Relaxed surfaces of Fe8Al3 (R-3m)

Miller indices refer to the conventional cell with roughly a = 4.1 Å, c = 27.8 Å. A slab's termination, or an adsorbate's site, needn't be the most stable one. Unless it was free, the lattice is the bulk crystal's, which may come from another functional.

A (0 1 -1 11) slab (18 Al and 48 Fe atoms, net moment 121.1 μB), relaxed in r2SCAN:
66
Lattice="4.0965 0 0 2.0483 15.9362 0 0 0 24.5451" pbc="T T F"
Al 2.047 15.916 7.009
Al 2.047 4.322 7.138
Fe 4.096 5.847 7.134
Fe 4.096 8.631 7.117
Al 2.048 10.155 7.083
Fe 4.096 11.656 7.061
Fe 4.096 14.422 7.118
Fe 4.096 2.853 7.185
Fe 2.047 1.5 7.319
Fe 2.047 7.234 7.314
Fe 2.048 13.024 7.292
Fe 4.096 15.844 9.134
Fe 2.048 2.898 9.226
Fe 4.096 4.352 9.201
Fe 2.048 5.792 9.211
Al 4.096 7.257 9.237
Fe 2.048 8.716 9.172
Fe 4.096 10.143 9.164
Fe 2.048 11.57 9.18
Al 4.096 12.984 9.183
Al 4.096 1.426 9.26
Fe 2.048 14.521 9.28
Fe 4.097 5.795 11.237
Fe 2.048 7.268 11.242
Fe 4.096 8.724 11.222
Al 2.048 10.124 11.192
Fe 2.048 12.971 11.182
Fe 2.048 1.434 11.255
Fe 4.096 2.913 11.257
Al 2.048 4.359 11.255
Fe 4.096 11.642 11.325
Al 4.097 14.5 11.319
Fe 2.049 15.922 11.276
Al 4.096 7.246 13.226
Fe 4.097 10.104 13.22
Fe 2.048 0.014 13.308
Al 4.097 1.451 13.29
Fe 2.049 2.896 13.288
Fe 4.097 4.375 13.29
Fe 2.048 5.823 13.269
Fe 4.097 13.021 13.323
Fe 2.049 14.477 13.303
Fe 2.049 8.775 13.363
Al 2.048 11.621 13.353
Fe 4.097 0.017 15.334
Fe 2.049 1.458 15.344
Fe 4.097 2.911 15.319
Al 2.049 4.383 15.285
Fe 2.049 7.225 15.265
Al 4.097 14.488 15.308
Fe 4.097 5.902 15.411
Al 4.097 8.761 15.362
Fe 2.049 10.176 15.365
Fe 4.097 11.602 15.381
Fe 2.049 13.029 15.374
Fe 4.097 4.31 17.226
Fe 2.049 14.512 17.231
Fe 2.049 8.721 17.253
Al 4.097 1.488 17.407
Fe 2.049 2.956 17.36
Fe 4.097 7.324 17.427
Fe 4.097 13.114 17.428
Fe 4.097 15.898 17.411
Al 2.049 5.829 17.536
Fe 4.097 10.09 17.484
Al 2.049 11.59 17.462

A (11-20) slab (18 Al and 48 Fe atoms, net moment 121.7 μB), relaxed in r2SCAN:
66
Lattice="7.0954 0 0 2.3651 9.2058 0 0 0 24.3813" pbc="T T F"
Al 0 0 6.961
Fe 4.683 0.75 7.042
Fe 4.778 8.456 7.042
Fe 7.143 2.496 7.069
Al 4.768 3.274 7.052
Fe 2.358 4.27 7.089
Fe 7.103 4.935 7.089
Al 4.693 5.931 7.052
Fe 2.318 6.709 7.069
Fe 2.392 1.703 7.218
Fe 7.069 7.503 7.218
Fe 1.168 0.804 9.079
Fe 5.909 1.676 9.115
Fe 3.553 2.512 9.127
Fe 5.912 4.272 9.132
Fe 3.549 4.934 9.132
Fe 5.908 6.694 9.127
Fe 3.551 7.529 9.115
Fe 8.292 8.402 9.079
Al 3.548 0 9.159
Al 1.181 3.284 9.17
Al 8.279 5.922 9.17
Al 0 0 11.134
Fe 4.727 0.815 11.185
Fe 2.352 1.676 11.16
Fe 7.071 2.488 11.176
Al 4.715 3.29 11.174
Fe 2.365 4.292 11.176
Fe 7.096 4.914 11.176
Al 4.745 5.916 11.174
Fe 2.389 6.717 11.176
Fe 7.109 7.53 11.16
Fe 4.733 8.391 11.185
Al 3.548 0 13.247
Fe 1.18 0.815 13.196
Fe 5.9 1.676 13.221
Fe 3.524 2.488 13.206
Al 1.168 3.29 13.208
Fe 5.912 4.292 13.206
Fe 3.548 4.914 13.206
Al 8.293 5.916 13.208
Fe 5.937 6.717 13.206
Fe 3.561 7.53 13.221
Fe 8.281 8.391 13.196
Al 0 0 15.222
Al 4.729 3.284 15.211
Fe 2.364 4.272 15.249
Fe 7.096 4.934 15.249
Al 4.732 5.922 15.211
Fe 4.716 0.804 15.302
Fe 2.362 1.676 15.266
Fe 7.1 2.512 15.254
Fe 2.36 6.694 15.254
Fe 7.099 7.529 15.266
Fe 4.745 8.402 15.302
Fe 5.939 1.703 17.164
Fe 3.521 7.503 17.164
Fe 1.135 0.75 17.339
Fe 3.595 2.496 17.312
Al 1.22 3.274 17.33
Fe 5.906 4.27 17.292
Fe 3.555 4.935 17.292
Al 8.241 5.931 17.33
Fe 5.865 6.709 17.312
Fe 8.326 8.456 17.339
Al 3.548 0 17.421

A (10-11) slab (9 Al and 24 Fe atoms, net moment 61.9 μB), relaxed in r2SCAN:
33
Lattice="4.0965 0 0 -2.0483 9.2814 0 0 0 24.3607" pbc="T T F"
Al 2.048 3.477 7.161
Fe 2.048 0.955 7.471
Fe 0 7.556 7.838
Fe 0 4.943 8.043
Fe 0 2.475 8.201
Al 2.048 9.227 8.56
Fe 2.048 6.742 8.904
Fe 2.048 4.412 9.376
Fe 2.048 1.855 9.668
Fe 0 8.649 9.894
Al 0 6.182 10.277
Al 0 3.537 10.576
Fe 0 1.095 10.892
Fe 2.048 7.927 11.214
Fe 2.048 5.348 11.577
Fe 2.048 2.936 11.877
Al 2.048 0.452 12.18
Fe 0 7.249 12.483
Fe 0 4.838 12.783
Fe 0 2.259 13.146
Fe 2.048 9.091 13.469
Al 2.048 6.649 13.785
Al 2.048 4.004 14.083
Fe 2.048 1.537 14.467
Fe 0 8.331 14.693
Fe 0 5.773 14.985
Fe 0 3.444 15.457
Al 0 0.959 15.801
Fe 2.048 7.711 16.16
Fe 2.048 5.243 16.318
Fe 2.048 2.63 16.522
Fe 0 9.231 16.889
Al 0 6.709 17.199

A (10-14) slab (24 Al and 64 Fe atoms, net moment 162.1 μB), relaxed in r2SCAN:
88
Lattice="4.0965 0 0 0 20.6999 0 0 0 26.762" pbc="T T F"
Al 0 0.136 7.114
Fe 2.048 1.999 7.517
Fe 2.048 12.547 7.481
Al 0 4.121 7.741
Al 0 14.396 7.753
Fe 2.048 5.938 7.965
Fe 2.048 16.303 8.011
Fe 0 18.482 8.107
Fe 0 8.377 8.161
Fe 2.048 10.192 8.404
Fe 2.048 20.404 8.396
Fe 0 12.016 8.695
Fe 0 1.856 8.802
Fe 2.048 3.847 9.06
Fe 2.048 14.211 9.099
Fe 0 6.114 9.278
Fe 0 16.351 9.343
Al 2.048 8 9.621
Al 2.048 18.291 9.661
Fe 0 20.267 9.934
Fe 0 9.942 10.005
Al 2.048 1.571 10.184
Al 2.048 11.975 10.21
Fe 0 3.687 10.508
Fe 0 13.994 10.54
Al 2.048 5.641 10.801
Al 2.048 15.958 10.86
Fe 0 7.659 11.139
Fe 0 17.964 11.154
Fe 2.048 9.768 11.385
Fe 2.048 20.091 11.359
Fe 0 1.447 11.611
Fe 0 11.809 11.668
Fe 2.048 3.42 11.9
Fe 2.048 13.747 11.972
Fe 0 5.489 12.213
Fe 0 15.786 12.265
Fe 2.048 7.599 12.476
Fe 2.048 17.937 12.485
Al 0 9.597 12.791
Al 0 19.942 12.772
Fe 2.048 1.219 13.068
Fe 2.048 11.559 13.137
Al 0 3.264 13.335
Al 0 13.571 13.427
Fe 2.048 5.277 13.625
Fe 2.048 15.617 13.694
Al 0 7.239 13.971
Al 0 17.593 13.99
Fe 2.048 9.236 14.286
Fe 2.048 19.598 14.277
Fe 0 1.05 14.497
Fe 0 11.347 14.549
Fe 2.048 3.088 14.79
Fe 2.048 13.416 14.862
Fe 0 5.027 15.094
Fe 0 15.388 15.151
Fe 2.048 7.068 15.377
Fe 2.048 17.445 15.403
Fe 0 9.177 15.623
Fe 0 19.572 15.608
Al 2.048 0.878 15.902
Al 2.048 11.194 15.961
Fe 0 2.842 16.222
Fe 0 13.149 16.255
Al 2.048 4.861 16.552
Al 2.048 15.264 16.578
Fe 0 6.894 16.757
Fe 0 17.268 16.828
Al 2.048 8.836 17.141
Al 2.048 19.245 17.101
Fe 0 0.485 17.419
Fe 0 10.722 17.484
Fe 2.048 2.625 17.663
Fe 2.048 12.988 17.702
Fe 0 14.98 17.96
Fe 0 4.82 18.067
Fe 2.048 6.644 18.359
Fe 2.048 17.132 18.366
Fe 0 8.459 18.601
Fe 0 19.053 18.655
Fe 2.048 0.533 18.751
Fe 2.048 10.897 18.797
Al 0 2.44 19.009
Al 0 12.715 19.021
Fe 2.048 14.837 19.245
Fe 2.048 4.289 19.281
Al 0 16.7 19.648

A (10-17) slab (12 Al and 32 Fe atoms, net moment 82.8 μB), relaxed in r2SCAN with the first 17 atoms held:
44
Lattice="4.0965 0 0 -2.0483 12.3803 0 0 0 24.4421" pbc="T T F"
Fe 0 3.662 10.473
Al 2.048 1.652 10.69
Fe 2.048 12.047 10.885
Al 0 10.008 11.128
Fe 2.048 7.97 11.371
Al 0 5.984 11.566
Fe 2.048 3.974 11.783
Fe 0 1.857 12.096
Fe 0 12.191 12.346
Fe 2.048 10.197 12.548
Fe 0 8.151 12.798
Fe 2.048 6.034 13.111
Al 0 4.024 13.328
Fe 2.048 2.039 13.523
Al 0 0 13.766
Fe 0 10.342 14.009
Al 2.048 8.356 14.204
Fe -0.001 6.989 7.001
Fe 2.047 5.407 7.257
Fe -0.001 3.562 7.444
Fe 2.048 1.193 7.835
Al 2.048 11.746 8.067
Al 2.047 7.724 8.337
Fe 0 9.674 8.328
Fe -0.001 5.546 8.814
Al 2.048 3.586 8.959
Fe 0 1.669 9.085
Fe 0 11.843 9.424
Fe 2.048 9.83 9.678
Fe 0 7.827 9.869
Fe 2.048 5.806 10.136
Fe 0 6.325 14.465
Fe 2.048 4.25 14.745
Fe 0 2.206 15.016
Fe 2.048 0.186 15.219
Fe 2.049 10.52 15.464
Fe 0 8.462 15.684
Fe 0 4.409 16.079
Al 2.048 6.307 16.088
Al 2.048 2.384 16.356
Fe 0 0.31 16.508
Al 0.001 10.674 16.823
Fe 2.048 8.743 17.034
Fe 0 6.974 17.423

A (01-18) slab (15 Al and 40 Fe atoms, net moment 101.1 μB), relaxed in r2SCAN with the first 20 atoms held:
55
Lattice="4.0965 0 0 0 13.2003 0 0 0 26.2657" pbc="T T F"
Fe 2.048 2.138 10.963
Al 0 0.596 11.074
Fe 2.048 12.4 11.334
Fe 0 10.98 11.572
Fe 2.048 9.527 11.773
Al 0 8.115 12.018
Fe 2.048 6.703 12.263
Fe 0 5.25 12.465
Fe 2.048 3.83 12.702
Al 0 2.434 12.962
Fe 2.048 0.892 13.073
Fe 0 12.796 13.437
Al 2.048 11.254 13.548
Fe 0 9.857 13.808
Fe 2.048 8.438 14.046
Fe 0 6.984 14.247
Al 2.048 5.572 14.492
Fe 0 4.161 14.737
Fe 2.048 2.707 14.939
Fe 0 1.288 15.176
Al 0 13.19 7.2
Fe 2.048 11.649 7.267
Fe 2.048 8.94 7.726
Fe 0 10.344 7.705
Al 0 7.432 7.948
Fe 2.048 5.99 8.201
Al 2.048 3.146 8.43
Fe 0 4.671 8.581
Fe 0 1.823 8.867
Fe 2.048 0.324 9.067
Fe 0 12.066 9.348
Al 2.048 10.646 9.581
Fe 0 9.202 9.787
Fe 2.048 7.777 9.983
Fe 0 6.365 10.233
Al 2.048 4.928 10.485
Fe 0 3.43 10.644
Al 2.048 13.113 15.447
Fe 0 11.553 15.547
Fe 2.048 10.302 15.932
Al 0 8.764 16.011
Fe 2.048 7.331 16.282
Fe 0 5.902 16.509
Fe 2.048 4.477 16.719
Al 0 3.018 16.911
Fe 0 0.119 17.297
Fe 2.048 1.496 17.453
Fe 2.048 12.013 17.74
Fe 2.048 9.001 17.955
Al 0 10.554 18
Fe 0 7.684 18.281
Al 2.048 6.248 18.559
Fe 0 4.785 18.749
Fe 2.048 3.434 18.821
Fe 0 1.827 19.074

A (2 0 -2 11) slab (24 Al and 64 Fe atoms, net moment 163.6 μB), relaxed in r2SCAN with the first 33 atoms held:
88
Lattice="4.0965 0 0 -2.0483 22.5433 0 0 0 25.7535" pbc="T T F"
Fe 0 4.114 11.425
Fe 2.048 6.176 11.416
Fe 0 8.179 11.449
Fe 2.048 10.241 11.44
Fe 0 12.38 11.377
Al 2.048 14.401 11.397
Fe 0 16.396 11.435
Al 2.048 18.449 11.432
Fe 0 20.502 11.43
Fe 2.048 1.975 11.488
Al 2.048 22.497 11.468
Fe 0 2.132 12.825
Al 2.048 4.153 12.845
Fe 0 6.148 12.884
Al 2.048 8.201 12.881
Fe 0 10.254 12.879
Al 2.048 12.249 12.917
Fe 0 14.27 12.937
Fe 2.048 16.409 12.874
Fe 0 18.471 12.865
Fe 2.048 20.474 12.897
Fe 0 22.536 12.889
Fe 0 0.006 14.327
Fe 2.048 6.161 14.322
Fe 0 8.223 14.314
Fe 2.048 10.226 14.346
Fe 0 12.288 14.337
Fe 2.048 14.427 14.274
Al 0 16.448 14.294
Fe 2.048 18.443 14.332
Al 0 20.496 14.33
Al 2.048 2.001 14.366
Fe 0 4.022 14.386
Fe 2.048 12.451 7.041
Fe 2.048 15.909 6.992
Fe 0 14.312 7.072
Fe 0 6.319 7.199
Al 2.048 8.203 7.205
Fe 0 10.093 7.173
Fe 2.048 2.26 8.446
Fe 0 4.114 8.434
Al 0 16.503 8.394
Fe 2.048 5.982 8.475
Fe 2.048 10.399 8.462
Fe 0 8.202 8.557
Al 0 12.318 8.563
Fe 2.048 14.271 8.627
Fe 2.048 18.446 8.613
Al 0 20.541 8.602
Fe 2.048 22.387 8.582
Fe 2.048 0.176 9.87
Al 0 2.105 9.941
Fe 2.048 16.43 9.924
Fe 2.048 4.087 10.041
Al 0 6.146 9.973
Fe 2.048 8.202 10.009
Al 0 10.186 10.038
Fe 0 14.392 9.963
Fe 0 18.44 9.97
Fe 2.048 20.475 9.954
Fe 2.048 12.208 10.083
Al 0 6.158 15.734
Fe 2.048 8.206 15.731
Fe 0 2.057 15.799
Fe 2.048 4.15 15.76
Al 0 10.284 15.781
Fe 2.048 12.313 15.775
Al 0 14.3 15.789
Fe 2.048 16.267 15.84
Fe 0 18.452 15.801
Fe 2.048 20.495 15.798
Fe 0 22.535 15.831
Fe 2.048 2.056 17.142
Fe 0 20.474 17.09
Al 0 0.012 17.176
Fe 2.048 6.137 17.202
Fe 0 8.199 17.195
Fe 2.048 10.231 17.197
Fe 0 16.509 17.155
Al 2.048 18.4 17.157
Fe 0 12.375 17.312
Al 0 3.931 17.381
Fe 2.048 14.331 17.351
Fe 0 10.237 18.492
Fe 0 6.267 18.572
Al 2.048 8.19 18.581
Al 2.048 12.145 18.645
Fe 2.048 4.47 18.769
